Relaxed surfaces of MgZr3N4 (I4/mmm)

Miller indices refer to the conventional cell with roughly a = 4.5 Å, c = 9.1 Å. A slab's termination, or an adsorbate's site, needn't be the most stable one. Unless it was free, the lattice is the bulk crystal's, which may come from another functional.

A (001) slab (3 Mg, 12 N and 9 Zr atoms), relaxed in r2SCAN with the first 8 atoms held:
24
Lattice="4.5295 0 0 0 4.5295 0 0 0 26.4098" pbc="T T F"
Zr 0 0 12.051
N 2.265 0 12.051
N 0 2.265 12.051
Mg 2.265 2.265 12.051
Zr 2.265 0 14.327
Zr 0 2.265 14.327
N 2.265 2.265 14.296
N 0 0 14.358
Mg 0 0 7.538
N 2.265 0 7.522
N 0 2.265 7.522
Zr 2.265 2.265 7.532
N 2.265 2.265 9.7
N 0 0 9.753
Zr 2.265 0 9.785
Zr 0 2.265 9.785
Mg 0 0 16.569
N 2.265 0 16.61
N 0 2.265 16.61
Zr 2.265 2.265 16.605
Zr 2.265 0 18.744
Zr 0 2.265 18.744
N 0 0 18.861
N 2.265 2.265 18.945
